Relaxed surfaces of GeSiCo6 (R-3m)

Miller indices refer to the conventional cell with roughly a = 4.0 Å, c = 19.4 Å. A slab's termination, or an adsorbate's site, needn't be the most stable one. Unless it was free, the lattice is the bulk crystal's, which may come from another functional.

A (11-20) slab with O added as an adsorbate (30 Co, 5 Ge, 1 O and 5 Si atoms, net moment 47.2 μB), relaxed in r2SCAN with the first 24 atoms held:
41
Lattice="6.852 0 0 2.284 6.4703 0 0 0 21.932" pbc="T T F"
Ge 0 0 5.542
Co 4.549 0.832 5.79
Co 2.286 1.621 5.792
Co 6.869 2.472 5.836
Si 4.568 3.235 5.759
Co 2.267 3.998 5.836
Co 6.85 4.85 5.792
Co 4.587 5.638 5.79
Co 1.104 0.819 7.726
Co 5.701 1.623 7.675
Co 3.435 4.848 7.675
Co 8.032 5.651 7.726
Ge 3.426 0 7.757
Co 3.437 2.468 7.766
Si 1.142 3.235 7.775
Co 5.699 4.002 7.766
Ge 0 0 9.716
Co 4.578 0.859 9.716
Co 2.26 1.625 9.716
Co 6.827 2.446 9.716
Si 4.568 3.235 9.716
Co 2.309 4.024 9.716
Co 6.876 4.845 9.716
Co 4.558 5.611 9.716
Si 1.165 3.24 11.642
Co 5.717 4.01 11.646
Ge 3.417 0.012 11.66
Co 1.123 0.842 11.721
Co 3.44 2.462 11.661
Co 3.407 4.826 11.739
Co 8.007 5.645 11.726
Co 5.674 1.616 11.752
Co 6.859 2.467 13.539
Co 2.247 4 13.626
Co 4.571 5.648 13.588
Co 4.537 0.824 13.669
Si 4.712 3.352 13.707
Co 6.835 4.851 13.674
Co 2.19 1.567 13.767
Ge 0.002 0.006 13.859
O 3.614 2.524 14.687

A (11-20) slab with O added as an adsorbate (30 Co, 5 Ge, 1 O and 5 Si atoms, net moment 47.4 μB), relaxed in r2SCAN with the first 24 atoms held:
41
Lattice="6.852 0 0 2.284 6.4703 0 0 0 21.932" pbc="T T F"
Ge 0 0 5.542
Co 4.549 0.832 5.79
Co 2.286 1.621 5.792
Co 6.869 2.472 5.836
Si 4.568 3.235 5.759
Co 2.267 3.998 5.836
Co 6.85 4.85 5.792
Co 4.587 5.638 5.79
Co 1.104 0.819 7.726
Co 5.701 1.623 7.675
Co 3.435 4.848 7.675
Co 8.032 5.651 7.726
Ge 3.426 0 7.757
Co 3.437 2.468 7.766
Si 1.142 3.235 7.775
Co 5.699 4.002 7.766
Ge 0 0 9.716
Co 4.578 0.859 9.716
Co 2.26 1.625 9.716
Co 6.827 2.446 9.716
Si 4.568 3.235 9.716
Co 2.309 4.024 9.716
Co 6.876 4.845 9.716
Co 4.558 5.611 9.716
Si 1.16 3.244 11.643
Ge 5.696 6.457 11.643
Co 1.147 0.829 11.728
Co 5.731 1.634 11.71
Co 3.431 2.423 11.685
Co 5.723 4.026 11.695
Co 3.407 4.826 11.706
Co 7.986 5.651 11.742
Co 6.904 2.479 13.567
Si 4.577 3.211 13.614
Co 2.258 3.969 13.575
Co 4.688 0.9 13.656
Co 4.507 5.505 13.661
Co 2.321 1.589 13.825
Co 6.843 4.872 13.846
Ge 2.322 6.453 13.834
O 5.801 6.351 14.705

A (11-20) slab (30 Co, 5 Ge and 5 Si atoms, net moment 47.1 μB), relaxed in r2SCAN with the first 24 atoms held:
40
Lattice="6.852 0 0 2.284 6.4703 0 0 0 21.932" pbc="T T F"
Ge 0 0 5.542
Co 4.549 0.832 5.79
Co 2.286 1.621 5.792
Co 6.869 2.472 5.836
Si 4.568 3.235 5.759
Co 2.267 3.998 5.836
Co 6.85 4.85 5.792
Co 4.587 5.638 5.79
Co 1.104 0.819 7.726
Co 5.701 1.623 7.675
Co 3.435 4.848 7.675
Co 8.032 5.651 7.726
Ge 3.426 0 7.757
Co 3.437 2.468 7.766
Si 1.142 3.235 7.775
Co 5.699 4.002 7.766
Ge 0 0 9.716
Co 4.578 0.859 9.716
Co 2.26 1.625 9.716
Co 6.827 2.446 9.716
Si 4.568 3.235 9.716
Co 2.309 4.024 9.716
Co 6.876 4.845 9.716
Co 4.558 5.611 9.716
Co 1.105 0.817 11.703
Co 3.44 2.467 11.662
Si 1.143 3.234 11.656
Co 5.699 4 11.665
Co 8.034 5.65 11.703
Ge 5.711 6.469 11.672
Co 5.704 1.62 11.754
Co 3.435 4.848 11.754
Co 4.55 0.832 13.638
Co 2.287 1.616 13.637
Co 6.873 2.47 13.593
Co 2.269 3.993 13.592
Co 6.852 4.849 13.634
Co 4.589 5.636 13.64
Si 4.569 3.232 13.668
Ge 2.285 6.467 13.887
